Relaxed structures: AgMg(110) on HfO2(111) (baddeleyite structure)

The metal film is strained to fit the substrate, and the learned potential PET-MAD placed it. DFT then relaxed the substrate's upper half and the film's two nearest planes, with the rest of the film rigid.

The interface (40 Ag, 36 Hf, 40 Mg and 72 O atoms), relaxed in r2SCAN+rVV10:
188
Lattice="4.1654 6.7019 0 -17.6345 6.7019 0 0 0 27.883" pbc="T T F"
O -3.96 3.54 5.5
O -14.328 10.242 5.5
O -7.062 10.242 5.5
O -1.061 2.864 5.762
O -13.52 5.406 5.832
O -6.254 5.406 5.832
O 1.013 5.406 5.832
O -11.429 9.566 5.762
O -4.162 9.566 5.762
O -9.721 6.222 6.024
O -2.455 6.222 6.024
O -12.822 12.924 6.024
Hf -11.572 5.239 6.432
Hf -4.305 5.239 6.432
Hf 2.962 5.239 6.432
Hf -8.006 4.831 6.505
Hf -0.739 4.831 6.505
Hf -11.107 11.533 6.505
Hf -2.942 2.302 6.684
Hf -13.31 9.004 6.684
Hf -6.043 9.004 6.684
Hf 0.366 1.568 6.77
Hf -10.001 8.27 6.77
Hf -2.735 8.27 6.77
O -1.537 0.674 7.08
O -11.905 7.376 7.08
O -4.638 7.376 7.08
O -15.217 8.268 7.152
O -7.951 8.268 7.152
O -0.684 8.268 7.152
O -9.922 4.088 7.614
O -2.656 4.088 7.614
O -13.024 10.79 7.614
O -6.973 3.426 7.744
O 0.294 3.426 7.744
O -10.074 10.128 7.744
O -15.027 5.786 8.302
O -7.76 5.786 8.302
O -0.493 5.786 8.302
O -12.094 5.121 8.471
O -4.828 5.121 8.471
O 2.439 5.121 8.471
O 0.431 0.906 8.705
O -9.937 7.608 8.705
O -2.671 7.608 8.705
O -2.926 1.839 8.887
O -13.294 8.54 8.887
O -6.028 8.54 8.887
Hf -11.804 7.081 9.336
Hf -4.538 7.081 9.336
Hf 2.729 7.081 9.336
Hf -15.197 7.572 9.251
Hf -7.93 7.572 9.251
Hf -0.664 7.572 9.251
Hf -6.686 4.411 9.484
Hf 0.58 4.411 9.484
Hf -9.787 11.113 9.484
Hf -3.248 3.924 9.633
Hf -13.649 10.594 9.593
Hf -6.368 10.623 9.632
O -15.522 9.662 9.941
O -5.138 2.95 9.951
O -8.235 9.646 9.957
O -11.653 10.559 10.099
O -1.273 3.93 10.178
O -8.555 3.972 10.203
O -13.639 6.347 10.348
O -6.377 6.367 10.31
O 0.898 6.354 10.36
O -13.834 12.393 10.483
O -10.738 5.706 10.554
O -3.512 5.695 10.579
O -1.06 1.38 11.085
O -11.529 8.053 11.123
O -4.113 8.134 11.057
O -15.722 7.458 11.248
O -8.533 7.415 11.252
O -1.252 7.4 11.257
O -3.224 3.203 11.687
O -6.585 4.114 11.742
O -6.338 9.828 11.699
O -13.631 9.877 11.686
O -9.664 10.793 11.714
O 0.695 4.057 11.786
Hf -5.144 2.589 12.125
Hf -11.597 9.911 12.079
Hf -1.186 3.12 12.155
Hf -15.497 9.278 12.187
Hf -8.223 9.253 12.214
Hf -4.329 9.858 12.173
Hf -13.494 13.292 12.249
Hf -6.972 6.169 12.282
Hf -10.45 6.702 12.34
Hf -14.174 6.16 12.392
Hf 0.338 6.269 12.401
Hf -3.141 6.649 12.353
O -11.879 11.989 12.524
O -8.832 5.326 12.83
O -1.453 5.261 12.808
O -5.046 6.437 12.925
O -12.185 5.942 12.971
O 2.307 6.189 12.97
O 0.393 1.709 13.134
O -2.783 8.58 13.103
O -10.14 8.693 13.102
O -7.314 7.775 13.43
O 0.078 8.035 13.364
O -14.533 7.858 13.493
Mg -11.864 4.823 14.733
Mg -5.663 7.334 14.68
Mg -3.688 3.013 14.938
Mg -1.045 4.712 14.907
Mg -16.304 7.6 14.916
Mg -8.621 5.691 14.954
Mg 2.33 6.03 14.969
Mg -10.415 9.752 14.996
Mg -13.476 8.628 15.064
Mg -2.734 8.679 15.114
Ag -12.797 11.33 15.234
Ag -6.006 4.576 15.299
Ag -1.205 2.111 15.438
Ag -5.267 9.892 15.414
Ag 1.629 3.525 15.456
Ag -7.947 8.849 15.537
Ag -14.29 5.734 15.591
Ag -3.338 5.919 15.552
Ag -0.251 7.136 15.62
Ag -10.908 7.177 15.615
Ag -7.01 6.612 17.168
Ag 3.898 6.658 17.158
Ag -5.199 2.544 17.443
Ag -10.164 5.177 17.511
Ag -4.211 7.923 17.47
Ag -15.011 7.961 17.476
Ag -11.903 9.243 17.495
Mg -7.668 3.926 17.612
Ag -2.259 3.941 17.598
Ag 0.724 5.259 17.571
Ag -9.011 10.602 17.589
Mg -14.368 10.663 17.642
Mg -2.722 1.217 17.671
Mg 0.222 2.579 17.741
Mg -12.614 6.591 17.686
Mg -9.436 7.873 17.736
Mg -4.734 5.206 17.774
Mg -1.75 6.617 17.752
Mg -6.556 9.255 17.811
Mg -11.483 11.946 17.796
Ag -1.309 1.887 19.995
Mg -3.745 3.228 19.995
Ag 1.704 3.228 19.995
Mg -11.632 4.568 19.995
Ag -6.182 4.568 19.995
Mg -0.732 4.568 19.995
Ag -14.069 5.908 19.995
Mg -8.619 5.908 19.995
Ag -3.169 5.908 19.995
Mg 2.281 5.908 19.995
Mg -16.506 7.249 19.995
Ag -11.056 7.249 19.995
Mg -5.606 7.249 19.995
Ag -0.156 7.249 19.995
Mg -13.493 8.589 19.995
Ag -8.043 8.589 19.995
Mg -2.593 8.589 19.995
Mg -10.48 9.93 19.995
Ag -5.03 9.93 19.995
Ag -12.917 11.27 19.995
Mg -2.815 1.217 22.32
Ag -5.252 2.557 22.32
Mg 0.198 2.557 22.32
Mg -7.689 3.898 22.32
Ag -2.239 3.898 22.32
Ag -10.126 5.238 22.32
Mg -4.676 5.238 22.32
Ag 0.774 5.238 22.32
Mg -12.563 6.579 22.32
Ag -7.113 6.579 22.32
Mg -1.663 6.579 22.32
Ag 3.787 6.579 22.32
Ag -15 7.919 22.32
Mg -9.55 7.919 22.32
Ag -4.1 7.919 22.32
Ag -11.987 9.259 22.32
Mg -6.537 9.259 22.32
Mg -14.423 10.6 22.32
Ag -8.974 10.6 22.32
Mg -11.41 11.94 22.32

The strained film alone (40 Ag and 40 Mg atoms), relaxed in r2SCAN+rVV10:
80
Lattice="4.1654 6.7019 0 -17.6345 6.7019 0 0 0 27.883" pbc="T T F"
Mg -3.757 3.222 15.15
Mg -11.636 4.567 15.15
Mg -0.742 4.561 15.082
Mg -8.618 5.922 15.148
Mg 2.294 5.916 15.144
Mg -5.593 7.231 15.14
Mg -2.593 8.578 15.142
Mg -10.471 9.92 15.139
Mg -16.528 7.265 15.153
Mg -13.49 8.585 15.159
Ag -8.008 8.584 15.45
Ag -1.322 1.893 15.456
Ag 1.701 3.244 15.454
Ag -6.197 4.558 15.454
Ag -14.108 5.904 15.45
Ag -3.161 5.906 15.453
Ag -0.154 7.23 15.453
Ag -11.057 7.251 15.461
Ag -5.047 9.92 15.453
Ag -12.891 11.276 15.462
Ag -5.261 2.551 17.602
Ag -2.236 3.897 17.595
Ag -10.134 5.245 17.597
Ag 0.786 5.241 17.616
Ag -7.101 6.579 17.598
Ag 3.781 6.585 17.621
Ag -15.004 7.918 17.615
Ag -4.09 7.917 17.612
Ag -11.978 9.255 17.608
Ag -8.973 10.598 17.596
Mg -2.822 1.222 17.691
Mg 0.199 2.561 17.687
Mg -7.696 3.901 17.687
Mg -4.672 5.234 17.687
Mg -12.569 6.576 17.685
Mg -1.658 6.572 17.69
Mg -9.539 7.916 17.685
Mg -6.535 9.26 17.694
Mg -14.416 10.599 17.682
Mg -11.41 11.939 17.698
Ag -1.309 1.887 19.995
Mg -3.745 3.228 19.995
Ag 1.704 3.228 19.995
Mg -11.632 4.568 19.995
Ag -6.182 4.568 19.995
Mg -0.732 4.568 19.995
Ag -14.069 5.908 19.995
Mg -8.619 5.908 19.995
Ag -3.169 5.908 19.995
Mg 2.281 5.908 19.995
Mg -16.506 7.249 19.995
Ag -11.056 7.249 19.995
Mg -5.606 7.249 19.995
Ag -0.156 7.249 19.995
Mg -13.493 8.589 19.995
Ag -8.043 8.589 19.995
Mg -2.593 8.589 19.995
Mg -10.48 9.93 19.995
Ag -5.03 9.93 19.995
Ag -12.917 11.27 19.995
Mg -2.815 1.217 22.32
Ag -5.252 2.557 22.32
Mg 0.198 2.557 22.32
Mg -7.689 3.898 22.32
Ag -2.239 3.898 22.32
Ag -10.126 5.238 22.32
Mg -4.676 5.238 22.32
Ag 0.774 5.238 22.32
Mg -12.563 6.579 22.32
Ag -7.113 6.579 22.32
Mg -1.663 6.579 22.32
Ag 3.787 6.579 22.32
Ag -15 7.919 22.32
Mg -9.55 7.919 22.32
Ag -4.1 7.919 22.32
Ag -11.987 9.259 22.32
Mg -6.537 9.259 22.32
Mg -14.423 10.6 22.32
Ag -8.974 10.6 22.32
Mg -11.41 11.94 22.32

The substrate's slab alone (36 Hf and 72 O atoms), relaxed in r2SCAN+rVV10:
108
Lattice="4.1654 6.7019 0 -17.6345 6.7019 0 0 0 27.883" pbc="T T F"
O -3.96 3.54 5.5
O -14.328 10.242 5.5
O -7.062 10.242 5.5
O -1.061 2.864 5.762
O -13.52 5.406 5.832
O -6.254 5.406 5.832
O 1.013 5.406 5.832
O -11.429 9.566 5.762
O -4.162 9.566 5.762
O -9.721 6.222 6.024
O -2.455 6.222 6.024
O -12.822 12.924 6.024
Hf -11.572 5.239 6.432
Hf -4.305 5.239 6.432
Hf 2.962 5.239 6.432
Hf -8.006 4.831 6.505
Hf -0.739 4.831 6.505
Hf -11.107 11.533 6.505
Hf -2.942 2.302 6.684
Hf -13.31 9.004 6.684
Hf -6.043 9.004 6.684
Hf 0.366 1.568 6.77
Hf -10.001 8.27 6.77
Hf -2.735 8.27 6.77
O -1.537 0.674 7.08
O -11.905 7.376 7.08
O -4.638 7.376 7.08
O -15.217 8.268 7.152
O -7.951 8.268 7.152
O -0.684 8.268 7.152
O -9.922 4.088 7.614
O -2.656 4.088 7.614
O -13.024 10.79 7.614
O -6.973 3.426 7.744
O 0.294 3.426 7.744
O -10.074 10.128 7.744
O -15.027 5.786 8.302
O -7.76 5.786 8.302
O -0.493 5.786 8.302
O -12.094 5.121 8.471
O -4.828 5.121 8.471
O 2.439 5.121 8.471
O 0.431 0.906 8.705
O -9.937 7.608 8.705
O -2.671 7.608 8.705
O -2.926 1.839 8.887
O -13.294 8.54 8.887
O -6.028 8.54 8.887
Hf -11.804 7.081 9.336
Hf -4.538 7.081 9.336
Hf 2.729 7.081 9.336
Hf -15.197 7.572 9.251
Hf -7.93 7.572 9.251
Hf -0.664 7.572 9.251
Hf -6.686 4.411 9.484
Hf 0.58 4.411 9.484
Hf -9.787 11.113 9.484
Hf -3.291 3.911 9.625
Hf -13.659 10.613 9.625
Hf -6.392 10.613 9.625
O -5.147 2.938 9.939
O -15.515 9.639 9.939
O -8.248 9.639 9.939
O -8.543 3.876 10.134
O -1.277 3.876 10.134
O -11.645 10.578 10.134
O -13.661 6.367 10.354
O -6.395 6.367 10.354
O 0.872 6.367 10.354
O -10.73 5.709 10.532
O -3.463 5.709 10.532
O -13.831 12.411 10.532
O -1.146 1.36 11.09
O -11.514 8.062 11.09
O -4.247 8.062 11.09
O -15.834 7.399 11.213
O -8.567 7.399 11.213
O -1.3 7.399 11.213
O -3.259 3.23 11.7
O -6.566 4.105 11.739
O 0.701 4.105 11.739
O -13.626 9.932 11.7
O -6.36 9.932 11.7
O -9.667 10.807 11.739
Hf -5.168 2.476 12.145
Hf -1.201 3.216 12.067
Hf -15.536 9.178 12.145
Hf -8.269 9.178 12.145
Hf -11.568 9.918 12.067
Hf -4.302 9.918 12.067
Hf -10.477 6.659 12.323
Hf -3.21 6.659 12.323
Hf 4.056 6.659 12.323
Hf -14.172 6.244 12.393
Hf -6.906 6.244 12.393
Hf 0.361 6.244 12.393
O -8.75 5.262 12.806
O -1.483 5.262 12.806
O -11.851 11.964 12.806
O -12.226 6.079 13.001
O -4.959 6.079 13.001
O 2.307 6.079 13.001
O 0.22 1.923 13.073
O -10.148 8.624 13.073
O -2.882 8.625 13.073
O -14.516 7.942 13.326
O -7.25 7.942 13.326
O 0.017 7.942 13.326

The strained film alone (40 Ag and 40 Mg atoms), relaxed in r2SCAN+rVV10:
80
Lattice="4.1654 6.7019 0 -17.6345 6.7019 0 0 0 27.883" pbc="T T F"
Mg -3.157 3.382 15.27
Mg -11.044 4.722 15.27
Mg -0.144 4.722 15.27
Mg -8.031 6.063 15.27
Mg 2.869 6.063 15.27
Mg -15.918 7.403 15.27
Mg -5.018 7.403 15.27
Mg -12.905 8.744 15.27
Mg -2.005 8.744 15.27
Mg -9.892 10.084 15.27
Ag -0.719 2.042 15.636
Ag -8.606 3.382 15.636
Ag -5.593 4.723 15.636
Ag -13.479 6.063 15.636
Ag -2.579 6.063 15.636
Ag -10.466 7.403 15.636
Ag 0.434 7.403 15.636
Ag -7.453 8.744 15.636
Ag -15.34 10.084 15.636
Ag -12.327 11.424 15.636
Ag -4.667 2.711 17.722
Ag -1.654 4.052 17.722
Ag -9.541 5.392 17.722
Ag 1.359 5.392 17.722
Ag -17.428 6.732 17.722
Ag -6.528 6.732 17.722
Ag -14.415 8.073 17.722
Ag -3.515 8.073 17.722
Ag -11.402 9.413 17.722
Ag -8.389 10.754 17.722
Mg -2.229 1.371 17.875
Mg 0.784 2.712 17.875
Mg -7.103 4.052 17.875
Mg -4.09 5.392 17.875
Mg -11.976 6.733 17.875
Mg -1.077 6.733 17.875
Mg -8.963 8.073 17.875
Mg -5.95 9.414 17.875
Mg -13.837 10.754 17.875
Mg -10.824 12.094 17.875
Ag -0.725 2.042 20.161
Ag -8.612 3.382 20.161
Mg -3.162 3.382 20.161
Mg -11.049 4.722 20.161
Ag -5.599 4.722 20.161
Mg -0.149 4.722 20.161
Ag -13.486 6.063 20.161
Mg -8.036 6.063 20.161
Ag -2.586 6.063 20.161
Mg 2.864 6.063 20.161
Mg -15.922 7.403 20.161
Ag -10.473 7.403 20.161
Mg -5.023 7.403 20.161
Ag 0.427 7.403 20.161
Mg -12.909 8.744 20.161
Ag -7.459 8.744 20.161
Mg -2.009 8.744 20.161
Ag -15.346 10.084 20.161
Mg -9.896 10.084 20.161
Ag -12.333 11.424 20.161
Mg -2.231 1.371 22.486
Ag -4.668 2.712 22.486
Mg 0.782 2.712 22.486
Mg -7.105 4.052 22.486
Ag -1.655 4.052 22.486
Ag -9.542 5.393 22.486
Mg -4.092 5.393 22.486
Ag 1.358 5.393 22.486
Ag -17.429 6.733 22.486
Mg -11.979 6.733 22.486
Ag -6.529 6.733 22.486
Mg -1.079 6.733 22.486
Ag -14.416 8.073 22.486
Mg -8.966 8.073 22.486
Ag -3.516 8.073 22.486
Ag -11.403 9.414 22.486
Mg -5.953 9.414 22.486
Mg -13.84 10.754 22.486
Ag -8.39 10.754 22.486
Mg -10.827 12.095 22.486
